Relaxed structures from a DFT study of Sb on Ge's site in free-standing monolayer GeS (puckered)

They can include metastable forms and reference structures, such as a clean host or a free molecule. Learned potentials proposed many of the starting structures, and made any amorphous part.

A slab (Ge49S50Sb, charge +2, net moment 1 μB), relaxed in r2SCAN+rVV10:
100
Lattice="17.6653 0 0 0 23.0312 0 0 0 19" pbc="T T F"
Ge 3.539 9.158 8.135
Ge 7.068 9.153 8.132
Ge 10.599 9.16 8.126
Ge 14.132 9.154 8.129
Ge 17.662 9.158 8.133
Ge 0.003 13.756 8.148
Ge 7.065 13.755 8.147
Ge 10.599 13.751 8.142
Ge 14.135 13.755 8.143
Ge 3.595 4.619 8.157
Ge 7.101 4.572 8.158
Ge 10.601 4.561 8.156
Ge 14.1 4.57 8.158
Ge 17.605 4.618 8.158
Ge 3.534 13.756 8.15
Ge 0.005 18.355 8.197
Ge 3.531 18.355 8.198
Ge 7.058 18.369 8.196
Ge 10.599 18.38 8.196
Ge 14.142 18.369 8.194
Ge 0.004 22.964 8.212
Ge 3.532 22.964 8.208
Ge 7.065 22.994 8.214
Ge 10.6 22.984 8.209
Ge 14.135 22.993 8.216
S 1.768 2.994 8.438
S 5.316 2.975 8.497
S 8.843 2.96 8.506
S 12.357 2.96 8.507
S 15.884 2.974 8.5
S 1.768 7.546 8.452
S 5.301 7.543 8.465
S 15.898 7.544 8.462
S 8.836 7.559 8.459
S 12.363 7.56 8.457
S 1.768 12.151 8.462
S 5.303 12.153 8.465
S 8.833 12.155 8.465
S 12.366 12.155 8.463
S 15.898 12.153 8.461
S 1.768 16.755 8.51
S 5.301 16.763 8.514
S 8.833 16.784 8.515
S 12.366 16.785 8.513
S 15.9 16.764 8.51
S 1.768 21.389 8.567
S 5.288 21.403 8.573
S 8.824 21.397 8.551
S 12.375 21.396 8.551
S 15.912 21.402 8.573
S -0.001 9.846 10.439
S 3.534 9.846 10.441
S 7.067 9.848 10.44
S 14.133 9.849 10.436
S 10.6 9.855 10.434
S 7.079 0.696 10.519
S 10.6 0.672 10.513
S 14.121 0.694 10.521
S -0.001 5.269 10.457
S 3.534 5.267 10.458
S 7.08 5.279 10.464
S 10.601 5.283 10.458
S 14.12 5.281 10.463
S -0.002 14.434 10.464
S 3.535 14.434 10.467
S 7.071 14.443 10.461
S 10.601 14.449 10.453
S 14.129 14.443 10.457
S 0.003 19.042 10.519
S 3.532 19.042 10.52
S 7.064 19.066 10.512
S 10.6 19.082 10.508
S 14.136 19.065 10.511
S 3.588 0.687 10.562
S 17.611 0.685 10.567
Sb 1.767 2.34 10.82
Ge 5.39 2.349 10.815
Ge 8.859 2.29 10.823
Ge 12.342 2.289 10.825
Ge 15.809 2.347 10.819
Ge 1.767 6.901 10.757
Ge 5.322 6.886 10.777
Ge 8.845 6.889 10.774
Ge 12.355 6.89 10.773
Ge 15.877 6.888 10.774
Ge 5.3 11.45 10.77
Ge 8.832 11.448 10.77
Ge 12.368 11.448 10.768
Ge 1.767 11.451 10.767
Ge 15.9 11.45 10.767
Ge 1.767 16.026 10.813
Ge 5.299 16.029 10.814
Ge 8.833 16.035 10.811
Ge 12.368 16.036 10.809
Ge 15.901 16.029 10.81
Ge 1.767 20.622 10.871
Ge 5.293 20.634 10.874
Ge 15.907 20.633 10.875
Ge 8.828 20.667 10.853
Ge 12.372 20.666 10.854

A slab (Ge49S50Sb, charge +1), relaxed in r2SCAN+rVV10:
100
Lattice="17.6653 0 0 0 23.0312 0 0 0 19" pbc="T T F"
Ge 3.599 4.624 8.144
Ge 17.6 4.624 8.146
Ge 7.106 4.582 8.153
Ge 10.601 4.577 8.156
Ge 14.095 4.582 8.156
Ge 3.54 9.165 8.163
Ge 7.072 9.166 8.163
Ge 10.6 9.177 8.161
Ge 14.128 9.168 8.165
Ge 17.659 9.167 8.164
Ge 0 13.754 8.198
Ge 3.535 13.754 8.198
Ge 7.068 13.758 8.197
Ge 10.6 13.758 8.195
Ge 14.132 13.758 8.197
Ge 0.003 18.343 8.222
Ge 3.532 18.343 8.221
Ge 7.061 18.363 8.221
Ge 10.599 18.378 8.223
Ge 14.139 18.363 8.222
Ge 0.001 22.954 8.193
Ge 3.533 22.954 8.191
Ge 7.07 22.992 8.201
Ge 10.6 22.986 8.2
Ge 14.13 22.991 8.202
S 1.767 2.996 8.399
S 5.317 2.974 8.463
S 8.844 2.959 8.474
S 12.357 2.959 8.476
S 15.883 2.974 8.468
S 1.766 7.546 8.455
S 5.301 7.542 8.466
S 15.898 7.543 8.467
S 8.837 7.558 8.46
S 12.363 7.559 8.461
S 1.767 12.143 8.493
S 5.302 12.146 8.494
S 8.833 12.148 8.495
S 12.366 12.148 8.495
S 15.898 12.146 8.495
S 1.767 16.743 8.53
S 5.3 16.752 8.531
S 8.832 16.772 8.533
S 12.366 16.773 8.532
S 15.9 16.752 8.531
S 1.767 21.379 8.544
S 5.287 21.394 8.548
S 8.824 21.387 8.526
S 12.375 21.386 8.526
S 15.912 21.393 8.548
S 0.001 5.254 10.446
S 3.533 5.253 10.444
S 3.586 0.686 10.538
S 7.077 0.695 10.502
S 10.6 0.669 10.501
S 14.122 0.691 10.503
S 17.613 0.684 10.541
S 7.079 5.266 10.461
S 10.6 5.27 10.461
S 14.12 5.267 10.463
S 0 9.83 10.47
S 3.534 9.829 10.469
S 7.066 9.831 10.473
S 10.6 9.839 10.474
S 14.134 9.832 10.475
S -0.001 14.428 10.511
S 3.535 14.428 10.511
S 7.07 14.437 10.509
S 10.6 14.443 10.506
S 14.13 14.438 10.509
S 0.003 19.049 10.536
S 3.531 19.049 10.536
S 7.062 19.073 10.532
S 10.599 19.088 10.53
S 14.137 19.073 10.532
Ge 1.767 6.887 10.749
Sb 1.767 2.342 10.778
Ge 8.861 2.299 10.79
Ge 12.341 2.296 10.792
Ge 15.807 2.348 10.783
Ge 5.392 2.352 10.778
Ge 5.323 6.876 10.767
Ge 8.846 6.886 10.767
Ge 12.353 6.887 10.769
Ge 15.876 6.877 10.769
Ge 1.767 11.44 10.791
Ge 5.301 11.441 10.793
Ge 8.833 11.444 10.795
Ge 12.367 11.444 10.796
Ge 15.898 11.441 10.794
Ge 1.767 16.027 10.835
Ge 5.3 16.033 10.834
Ge 8.834 16.044 10.833
Ge 12.366 16.045 10.832
Ge 15.899 16.033 10.834
Ge 8.829 20.688 10.836
Ge 12.37 20.688 10.836
Ge 1.767 20.633 10.854
Ge 15.904 20.65 10.856
Ge 5.295 20.65 10.856

A slab (Ge49S50Sb, net moment 1 μB), relaxed in r2SCAN+rVV10:
100
Lattice="17.6653 0 0 0 23.0312 0 0 0 19" pbc="T T F"
Ge 0.013 4.516 7.939
Ge 3.521 4.515 7.94
Ge 7.044 4.505 8.032
Ge 10.6 4.543 8.04
Ge 14.155 4.506 8.031
Ge 0.003 9.145 8.003
Ge 3.532 9.145 8.003
Ge 10.6 9.143 8.012
Ge 7.058 9.151 8.017
Ge 14.143 9.15 8.017
Ge 0.001 13.779 8.041
Ge 3.534 13.779 8.041
Ge 7.067 13.776 8.041
Ge 10.6 13.775 8.039
Ge 14.133 13.775 8.041
S 1.767 2.97 8.14
Ge 0.002 18.403 8.107
Ge 3.532 18.403 8.107
Ge 7.062 18.401 8.093
Ge 10.6 18.406 8.097
Ge 14.139 18.401 8.093
Ge 7.068 23.009 8.13
Ge 10.6 22.989 8.115
Ge 14.133 23.009 8.129
Ge 0.024 0.008 8.157
Ge 3.512 0.006 8.158
S 1.767 7.535 8.296
S 5.298 7.545 8.319
S 8.827 7.539 8.313
S 12.373 7.539 8.313
S 15.902 7.544 8.32
S 1.767 12.171 8.328
S 5.3 12.169 8.329
S 8.834 12.166 8.332
S 12.366 12.166 8.332
S 15.9 12.169 8.329
S 5.286 2.886 8.359
S 8.838 2.932 8.371
S 12.362 2.932 8.371
S 15.913 2.887 8.357
S 1.767 16.794 8.389
S 5.296 16.791 8.384
S 8.831 16.795 8.376
S 12.369 16.796 8.376
S 15.904 16.791 8.384
S 8.828 21.389 8.43
S 12.373 21.389 8.43
S 1.767 21.417 8.466
S 5.282 21.43 8.458
S 15.919 21.431 8.458
S 0.019 5.217 10.283
S 3.516 5.219 10.284
S 7.054 5.242 10.32
S 14.146 5.243 10.32
S 10.6 5.264 10.332
S 0.005 9.848 10.308
S 3.53 9.847 10.308
S 7.065 9.849 10.318
S 10.6 9.841 10.313
S 14.135 9.849 10.318
S 7.068 14.458 10.348
S 10.6 14.463 10.345
S 14.132 14.458 10.348
S 7.082 0.688 10.431
S 10.6 0.666 10.412
S 14.119 0.688 10.43
S 0.001 14.456 10.351
S 3.534 14.456 10.351
S 0 19.073 10.422
S 3.534 19.073 10.422
S 7.066 19.072 10.403
S 10.6 19.072 10.409
S 14.135 19.072 10.403
S 3.594 0.616 10.524
S 17.608 0.62 10.523
Ge 1.767 6.825 10.605
Ge 5.266 6.831 10.619
Ge 15.934 6.83 10.62
Ge 8.818 6.861 10.616
Ge 12.382 6.861 10.616
Ge 8.834 11.449 10.628
Ge 12.366 11.449 10.628
Ge 1.767 11.451 10.625
Ge 5.294 11.45 10.625
Ge 15.906 11.45 10.625
Ge 5.345 2.326 10.68
Ge 8.855 2.295 10.689
Ge 12.347 2.295 10.689
Ge 15.855 2.327 10.679
Ge 1.767 16.055 10.68
Ge 5.3 16.057 10.676
Ge 8.832 16.063 10.668
Ge 12.368 16.063 10.668
Ge 15.9 16.057 10.675
Ge 5.305 20.669 10.748
Ge 8.833 20.678 10.723
Ge 12.367 20.678 10.722
Ge 15.896 20.669 10.748
Ge 1.767 20.668 10.756
Sb 1.77 2.199 11.061

A slab (Ge49S50Sb, net moment 1 μB), relaxed in r2SCAN+rVV10:
100
Lattice="17.6653 0 0 0 23.0312 0 0 0 19" pbc="T T F"
Ge 10.611 18.364 8.049
Ge 7.066 9.136 8.123
Ge 10.583 9.14 8.12
Ge 3.558 9.174 8.109
Ge 14.091 9.18 8.107
Ge 17.653 9.191 8.104
Ge 0 13.761 8.055
Ge 3.538 13.765 8.054
Ge 7.072 13.768 8.054
Ge 10.593 13.765 8.054
Ge 14.126 13.76 8.055
Ge 0 18.372 8.075
Ge 3.541 18.377 8.06
Ge 7.082 18.372 8.05
Ge 14.139 18.361 8.057
Ge 7.075 22.959 8.103
Ge 10.612 22.989 8.128
Ge 7.049 4.545 8.201
Ge 3.56 4.591 8.23
Ge 10.592 4.556 8.189
Ge 14.13 4.558 8.225
Ge 17.609 4.64 8.186
Ge 0.03 22.962 8.199
Ge 3.565 22.963 8.152
Ge 14.139 23.011 8.163
S 12.376 16.75 8.344
S 5.308 16.763 8.341
S 8.848 16.751 8.339
S 5.331 21.316 8.347
S 1.77 7.588 8.42
S 15.874 7.592 8.428
S 1.77 12.154 8.367
S 5.305 12.161 8.369
S 8.83 12.155 8.369
S 12.358 12.156 8.367
S 15.896 12.153 8.366
S 1.769 16.765 8.353
S 15.903 16.751 8.353
S 1.773 21.34 8.398
S 8.856 21.366 8.384
S 12.384 21.379 8.399
S 15.911 21.387 8.431
S 8.824 2.948 8.482
S 5.271 2.95 8.52
S 12.367 2.957 8.503
S 5.293 7.539 8.466
S 8.824 7.533 8.46
S 12.355 7.546 8.453
S 1.72 3.03 8.567
S 15.926 2.98 8.569
S 3.539 14.469 10.349
S 7.072 14.473 10.35
S 3.565 0.498 10.445
S 7.071 0.585 10.419
S 10.597 0.612 10.444
S 3.537 9.893 10.399
S 7.063 9.882 10.407
S 10.591 9.883 10.405
S 14.118 9.895 10.4
S 17.661 9.89 10.398
S 0.004 14.46 10.353
S 10.601 14.464 10.352
S 14.133 14.455 10.354
S 0.003 19.031 10.385
S 3.551 19.043 10.366
S 7.085 19.036 10.353
S 10.614 19.041 10.355
S 14.133 19.033 10.364
S 14.121 0.622 10.472
S 3.508 5.306 10.51
S 7.056 5.259 10.499
S 10.59 5.259 10.487
S 14.13 5.301 10.507
S 17.647 5.4 10.462
S 17.618 0.481 10.574
Ge 5.306 16.082 10.644
Ge 8.84 16.08 10.645
Ge 12.369 16.068 10.65
Ge 1.768 6.988 10.734
Ge 15.85 6.98 10.747
Ge 1.768 11.504 10.678
Ge 5.306 11.503 10.681
Ge 8.829 11.496 10.681
Ge 12.349 11.503 10.68
Ge 15.889 11.504 10.678
Ge 1.77 16.073 10.653
Ge 15.9 16.064 10.654
Ge 1.781 20.64 10.694
Ge 8.844 20.638 10.678
Ge 12.375 20.648 10.687
Ge 15.9 20.624 10.715
Ge 5.316 20.667 10.656
Ge 5.253 2.12 10.797
Ge 8.814 2.197 10.767
Ge 12.36 2.212 10.792
Ge 5.315 6.892 10.783
Ge 8.825 6.869 10.773
Ge 12.34 6.889 10.769
Ge 15.945 2.237 10.856
Sb 1.491 2.422 10.951

A slab (Ge49S50Sb, charge +1), relaxed in HSE06:
100
Lattice="17.7165 0 0 0 23.2662 0 0 0 19" pbc="T T F"
Ge 7.129 4.65 8.193
Ge 10.63 4.639 8.192
Ge 14.131 4.649 8.192
Ge 3.612 4.697 8.187
Ge 17.649 4.696 8.187
Ge 3.55 9.246 8.191
Ge 7.091 9.248 8.191
Ge 14.169 9.248 8.19
Ge 17.71 9.246 8.191
Ge 10.63 9.259 8.189
Ge 0 13.871 8.173
Ge 3.544 13.871 8.173
Ge 7.088 13.875 8.172
Ge 10.63 13.874 8.17
Ge 14.172 13.875 8.172
Ge 0.002 18.522 8.178
Ge 3.541 18.523 8.178
Ge 7.081 18.544 8.178
Ge 14.179 18.543 8.177
Ge 10.63 18.559 8.179
Ge 0.005 23.202 8.188
Ge 3.54 23.203 8.189
Ge 7.087 23.247 8.202
Ge 10.63 23.241 8.196
Ge 14.173 23.246 8.2
S 1.773 3.061 8.42
S 5.334 3.041 8.487
S 8.869 3.021 8.501
S 12.391 3.021 8.5
S 15.927 3.04 8.487
S 1.772 7.628 8.493
S 5.316 7.625 8.506
S 8.861 7.644 8.501
S 12.398 7.643 8.5
S 15.944 7.625 8.505
S 1.772 12.264 8.488
S 5.317 12.267 8.491
S 8.858 12.268 8.491
S 12.402 12.268 8.491
S 15.944 12.267 8.49
S 1.772 16.923 8.49
S 5.315 16.933 8.492
S 15.945 16.933 8.491
S 8.858 16.955 8.494
S 12.402 16.955 8.493
S 1.773 21.625 8.536
S 5.301 21.647 8.539
S 8.848 21.642 8.511
S 12.412 21.641 8.51
S 15.96 21.646 8.539
S 3.592 0.721 10.534
S 7.096 0.723 10.501
S 10.631 0.695 10.497
S 14.164 0.724 10.499
S 17.668 0.72 10.534
S 0 5.319 10.486
S 3.543 5.319 10.487
S 7.1 5.334 10.499
S 10.63 5.338 10.496
S 14.161 5.333 10.498
S 0 9.947 10.484
S 3.543 9.947 10.485
S 7.086 9.951 10.488
S 10.63 9.958 10.489
S 14.174 9.951 10.487
S -0.001 14.592 10.472
S 3.545 14.592 10.472
S 7.09 14.602 10.469
S 10.63 14.608 10.465
S 14.17 14.602 10.468
S 0.002 19.251 10.487
S 3.542 19.251 10.487
S 7.083 19.281 10.481
S 10.631 19.299 10.478
S 14.178 19.281 10.48
Ge 8.887 2.322 10.804
Ge 12.373 2.322 10.803
Sb 1.771 2.362 10.773
Ge 5.409 2.383 10.79
Ge 15.851 2.384 10.789
Ge 5.338 6.945 10.804
Ge 15.922 6.946 10.802
Ge 1.772 6.956 10.784
Ge 8.872 6.956 10.804
Ge 12.388 6.956 10.803
Ge 1.772 11.561 10.788
Ge 5.316 11.563 10.791
Ge 8.857 11.567 10.793
Ge 12.403 11.567 10.792
Ge 15.944 11.563 10.79
Ge 1.772 16.19 10.79
Ge 5.315 16.196 10.79
Ge 8.859 16.208 10.788
Ge 12.401 16.208 10.788
Ge 15.945 16.196 10.789
Ge 1.772 20.827 10.83
Ge 5.308 20.847 10.83
Ge 15.952 20.848 10.83
Ge 8.854 20.891 10.804
Ge 12.406 20.891 10.804

A slab (Ge49S50Sb, net moment 1 μB), relaxed in HSE06:
100
Lattice="17.7165 0 0 0 23.2662 0 0 0 19" pbc="T T F"
Ge 0.013 4.547 7.918
Ge 3.531 4.546 7.919
Ge 7.057 4.527 8.011
Ge 14.201 4.529 8.011
Ge 10.63 4.572 8.018
Ge 0.001 9.228 7.979
Ge 3.542 9.228 7.979
Ge 7.079 9.231 7.993
Ge 10.629 9.22 7.99
Ge 14.181 9.231 7.994
Ge 0 13.907 8.015
Ge 3.544 13.907 8.015
Ge 7.088 13.904 8.015
Ge 10.63 13.903 8.015
Ge 14.172 13.904 8.016
S 1.771 3.012 8.129
Ge 0.001 18.58 8.084
Ge 3.543 18.58 8.084
Ge 7.083 18.58 8.07
Ge 10.63 18.586 8.074
Ge 14.178 18.58 8.07
Ge 7.088 23.244 8.123
Ge 10.631 23.221 8.105
Ge 14.173 23.244 8.122
Ge 0.024 0.003 8.164
Ge 3.521 0.003 8.165
S 5.298 2.907 8.348
S 15.961 2.91 8.346
S 1.771 7.622 8.275
S 5.313 7.629 8.298
S 8.851 7.618 8.292
S 12.408 7.618 8.293
S 15.946 7.629 8.298
S 1.772 12.301 8.305
S 5.315 12.299 8.307
S 8.859 12.295 8.311
S 12.4 12.295 8.311
S 15.945 12.299 8.307
S 8.863 2.961 8.354
S 12.397 2.962 8.354
S 1.772 16.972 8.366
S 5.312 16.97 8.361
S 8.857 16.975 8.354
S 12.404 16.975 8.354
S 15.949 16.969 8.361
S 8.853 21.622 8.419
S 12.409 21.622 8.419
S 5.297 21.662 8.449
S 15.964 21.663 8.448
S 1.772 21.643 8.457
S 0.015 5.281 10.251
S 3.528 5.282 10.251
S 7.071 5.295 10.29
S 10.63 5.317 10.301
S 14.188 5.296 10.289
S 10.629 9.945 10.283
S 0.003 9.955 10.276
S 3.54 9.955 10.276
S 7.085 9.955 10.287
S 14.174 9.954 10.287
S 0 14.609 10.317
S 3.544 14.609 10.317
S 7.088 14.612 10.314
S 10.63 14.618 10.312
S 14.172 14.612 10.315
S 7.104 0.707 10.417
S 10.631 0.684 10.395
S 14.158 0.707 10.416
S -0.001 19.269 10.392
S 3.546 19.27 10.392
S 7.087 19.272 10.373
S 10.63 19.274 10.38
S 14.174 19.272 10.374
S 3.61 0.612 10.528
S 17.653 0.616 10.526
Ge 1.771 6.884 10.573
Ge 5.281 6.889 10.589
Ge 8.841 6.912 10.586
Ge 12.418 6.913 10.587
Ge 15.979 6.888 10.589
Ge 1.772 11.557 10.594
Ge 5.309 11.556 10.595
Ge 8.859 11.553 10.598
Ge 12.4 11.553 10.599
Ge 15.95 11.556 10.595
Ge 1.772 16.207 10.648
Ge 5.316 16.21 10.643
Ge 8.858 16.217 10.637
Ge 12.403 16.217 10.637
Ge 15.945 16.21 10.644
Ge 5.36 2.343 10.664
Ge 8.882 2.316 10.668
Ge 12.381 2.315 10.668
Ge 15.9 2.344 10.662
Ge 1.772 20.86 10.733
Ge 5.32 20.866 10.726
Ge 8.859 20.878 10.7
Ge 12.402 20.877 10.7
Ge 15.941 20.866 10.725
Sb 1.774 2.164 11.082

A slab (Ge49S50Sb, charge -1), relaxed in r2SCAN+rVV10:
100
Lattice="17.6653 0 0 0 23.0312 0 0 0 19" pbc="T T F"
Ge 0 13.785 7.93
Ge 3.535 13.786 7.916
Ge 7.071 13.798 7.907
Ge 10.599 13.796 7.911
Ge 14.131 13.785 7.923
Ge 3.528 18.411 7.935
Ge 7.078 18.36 7.881
Ge 10.601 18.36 7.886
Ge 14.144 18.404 7.938
Ge 7.08 9.129 8.044
Ge 10.586 9.13 8.047
Ge 3.581 9.193 8.03
Ge 14.081 9.193 8.037
Ge 17.657 9.207 8.034
Ge 17.663 18.431 7.988
Ge 7.072 22.92 7.984
Ge 10.601 22.935 8.003
S 8.841 16.716 8.146
Ge 3.577 22.971 8.128
Ge 7.031 4.524 8.207
Ge 10.636 4.528 8.208
Ge 17.623 4.642 8.202
S 1.767 12.173 8.24
S 5.305 12.185 8.23
S 8.834 12.187 8.227
S 12.363 12.182 8.236
S 15.899 12.173 8.244
S 1.758 16.792 8.22
S 5.283 16.766 8.169
S 12.391 16.763 8.178
S 15.909 16.785 8.224
S 5.341 21.265 8.185
S 8.841 21.314 8.223
S 12.344 21.295 8.212
Ge 14.097 23.01 8.158
Ge 0.014 0.015 8.321
Ge 14.161 4.528 8.305
Ge 3.528 4.558 8.299
S 8.832 7.531 8.419
S 1.79 7.627 8.373
S 5.303 7.555 8.418
S 12.359 7.557 8.42
S 15.868 7.626 8.385
S 1.747 21.376 8.357
S 15.924 21.41 8.381
S 8.832 2.954 8.462
S 5.257 2.942 8.562
S 12.4 2.94 8.568
S 1.681 3.054 8.729
S 15.978 3.021 8.755
S 0.003 14.489 10.219
S 3.534 14.492 10.202
S 7.065 14.502 10.194
S 10.605 14.498 10.199
S 14.135 14.487 10.211
S 3.557 19.041 10.237
S 7.079 18.981 10.176
S 10.598 18.986 10.182
S 14.116 19.039 10.239
S 7.095 0.505 10.307
S 10.561 0.511 10.328
S 0 9.947 10.312
S 7.073 9.942 10.304
S 10.59 9.942 10.308
S 3.551 9.956 10.304
S 14.114 9.957 10.313
S 0.001 19.035 10.297
S 3.626 0.358 10.399
S 14.038 0.409 10.434
S 17.663 5.542 10.443
S 7.063 5.279 10.493
S 10.598 5.279 10.494
S 3.522 5.379 10.542
Ge 5.319 11.568 10.549
Ge 8.832 11.56 10.546
Ge 1.771 16.105 10.509
Ge 5.3 16.116 10.474
Ge 8.836 16.12 10.459
Ge 12.37 16.109 10.484
Ge 15.899 16.101 10.514
Ge 8.834 20.573 10.514
Ge 5.329 20.669 10.497
Ge 12.344 20.664 10.513
S 14.135 5.373 10.553
Ge 1.776 11.562 10.557
Ge 12.344 11.567 10.556
Ge 15.889 11.562 10.562
Ge 1.792 20.645 10.627
Ge 15.88 20.635 10.64
S 17.618 0.387 10.719
Ge 8.823 2.092 10.707
Ge 5.341 6.937 10.749
Ge 8.832 6.882 10.742
Ge 1.801 7.088 10.703
Ge 15.846 7.077 10.721
Ge 5.243 1.97 10.8
Ge 12.395 2.004 10.814
Ge 12.327 6.933 10.752
Ge 16.182 2.367 11.06
Sb 1.269 2.492 11.119

A slab (Ge49S50Sb, charge -1, net moment 2 μB), relaxed in r2SCAN+rVV10:
100
Lattice="17.6653 0 0 0 23.0312 0 0 0 19" pbc="T T F"
Ge 0.039 4.497 7.915
Ge 3.523 4.535 7.887
Ge 10.613 9.124 7.924
Ge 14.144 9.134 7.925
Ge 3.535 9.173 7.894
Ge 7.087 9.168 7.912
Ge 17.651 9.161 7.897
Ge 3.531 13.788 7.887
Ge 7.069 13.779 7.889
Ge 10.602 13.784 7.891
Ge 14.128 13.791 7.889
Ge 17.661 13.793 7.886
Ge 3.535 18.417 7.934
Ge 7.06 18.388 7.906
Ge 10.589 18.378 7.901
Ge 14.116 18.401 7.906
Ge 17.658 18.429 7.925
Ge 14.121 22.957 7.945
Ge 7.016 4.492 8.009
Ge 10.601 4.522 7.987
Ge 14.2 4.476 7.985
Ge 3.495 23.019 8.026
Ge 7.062 23.017 8.025
Ge 10.588 22.972 7.964
Ge 17.651 23.016 8.059
S 1.803 2.989 8.169
S 8.834 7.539 8.243
S 12.381 7.526 8.246
S 15.907 7.548 8.246
S 1.763 7.579 8.194
S 5.314 7.588 8.216
S 1.763 12.183 8.183
S 5.297 12.176 8.184
S 8.838 12.173 8.189
S 12.368 12.176 8.191
S 15.896 12.186 8.186
S 1.763 16.806 8.201
S 5.293 16.779 8.194
S 8.819 16.764 8.182
S 12.353 16.76 8.175
S 15.898 16.797 8.187
S 15.868 21.329 8.188
S 8.821 21.364 8.237
S 12.341 21.351 8.227
S 8.825 2.93 8.315
S 12.376 2.922 8.284
S 15.951 2.874 8.311
S 1.766 21.369 8.251
S 5.287 21.408 8.279
S 5.248 2.909 8.362
S 3.528 5.344 10.225
S 0 9.893 10.195
S 3.53 9.89 10.195
S 7.073 9.891 10.206
S 10.606 9.873 10.207
S 14.137 9.883 10.21
S 3.527 14.482 10.185
S 7.061 14.468 10.187
S 10.595 14.476 10.187
S 14.131 14.488 10.184
S 17.662 14.49 10.182
S 7.066 19.047 10.206
S 10.585 19.034 10.203
S 14.114 19.045 10.2
S 3.536 19.06 10.236
S 17.65 19.087 10.224
S 7.092 0.607 10.325
S 10.605 0.607 10.269
S 14.122 0.584 10.253
S 10.608 5.25 10.274
S 14.162 5.23 10.27
S 0.041 5.254 10.25
S 7.046 5.271 10.282
S 3.588 0.486 10.401
S 17.628 0.452 10.354
Ge 1.758 6.908 10.521
Ge 5.289 6.918 10.532
Ge 8.831 6.856 10.55
Ge 1.764 11.495 10.487
Ge 5.297 11.492 10.487
Ge 8.843 11.489 10.491
Ge 12.37 11.485 10.492
Ge 15.902 11.494 10.488
Ge 1.763 16.097 10.489
Ge 5.298 16.084 10.486
Ge 8.826 16.081 10.481
Ge 12.359 16.095 10.474
Ge 15.895 16.103 10.48
Ge 12.353 20.64 10.517
Ge 1.762 20.693 10.541
Ge 8.828 20.657 10.521
Ge 15.88 20.716 10.494
Ge 15.982 2.114 10.61
Ge 8.834 2.203 10.609
Ge 12.388 2.195 10.573
Ge 12.398 6.837 10.55
Ge 15.94 6.833 10.556
Ge 5.305 20.659 10.559
Ge 5.212 2.25 10.68
Sb 2.108 2.353 11.114

A slab (Ge49S50Sb, charge -1), relaxed in r2SCAN+rVV10:
100
Lattice="17.6653 0 0 0 23.0312 0 0 0 19" pbc="T T F"
Ge 0.03 4.482 7.741
Ge 3.503 4.481 7.743
Ge 0.005 9.137 7.794
Ge 3.529 9.138 7.794
Ge 7.055 9.136 7.821
Ge 10.599 9.109 7.824
Ge 14.145 9.135 7.821
Ge 0.002 13.801 7.832
Ge 3.532 13.801 7.832
Ge 7.067 13.788 7.831
Ge 10.6 13.784 7.83
Ge 14.133 13.787 7.831
S 1.766 2.968 7.856
Ge 6.996 4.443 7.883
Ge 14.2 4.446 7.881
Ge 10.598 4.514 7.89
Ge 7.068 18.416 7.884
Ge 10.6 18.407 7.89
Ge 14.133 18.416 7.885
Ge -0.001 18.453 7.923
Ge 3.536 18.454 7.924
Ge 0.049 0.02 7.967
Ge 3.487 0.017 7.969
Ge 7.059 23.016 7.972
Ge 10.6 22.997 7.961
Ge 14.141 23.017 7.971
S 1.767 7.542 8.091
S 5.296 7.547 8.122
S 8.819 7.518 8.133
S 12.379 7.518 8.133
S 15.903 7.546 8.122
S 1.767 12.194 8.114
S 5.296 12.187 8.115
S 8.833 12.175 8.118
S 12.366 12.174 8.118
S 15.903 12.186 8.114
S 8.833 16.791 8.15
S 12.367 16.792 8.15
S 5.249 2.829 8.221
S 15.948 2.831 8.216
S 8.83 2.912 8.226
S 12.367 2.912 8.225
S 1.767 16.837 8.189
S 5.294 16.814 8.173
S 15.906 16.814 8.172
S 1.767 21.394 8.265
S 5.29 21.428 8.258
S 8.833 21.394 8.251
S 12.367 21.394 8.25
S 15.912 21.431 8.258
S 0.03 5.218 10.107
S 3.504 5.219 10.109
S 10.599 9.846 10.11
S 0.006 9.866 10.098
S 3.527 9.866 10.098
S 7.062 9.864 10.113
S 14.137 9.864 10.114
S 0.002 14.482 10.136
S 3.532 14.482 10.136
S 7.066 14.473 10.131
S 10.6 14.471 10.13
S 14.134 14.472 10.131
S 7.028 5.227 10.154
S 14.17 5.227 10.152
S 10.599 5.255 10.171
S 10.6 19.047 10.2
S 3.541 19.092 10.237
S 7.072 19.063 10.186
S 14.128 19.065 10.186
S 17.658 19.093 10.235
S 7.072 0.665 10.279
S 10.6 0.654 10.261
S 14.128 0.667 10.278
S 3.597 0.444 10.357
S 17.606 0.454 10.354
Ge 1.767 6.811 10.422
Ge 5.23 6.819 10.43
Ge 8.796 6.837 10.436
Ge 12.402 6.837 10.436
Ge 15.968 6.818 10.431
Ge 1.767 11.466 10.41
Ge 5.289 11.464 10.41
Ge 8.833 11.458 10.411
Ge 12.366 11.457 10.411
Ge 15.91 11.463 10.409
Ge 8.833 16.078 10.44
Ge 12.367 16.078 10.44
Ge 5.231 2.23 10.534
Ge 15.966 2.235 10.531
Ge 8.834 2.27 10.54
Ge 12.366 2.272 10.539
Ge 1.767 16.086 10.468
Ge 5.302 16.083 10.456
Ge 15.898 16.083 10.456
Ge 8.835 20.656 10.526
Ge 12.365 20.657 10.526
Ge 1.767 20.707 10.572
Ge 5.31 20.693 10.556
Ge 15.891 20.695 10.554
Sb 1.772 1.876 11.259
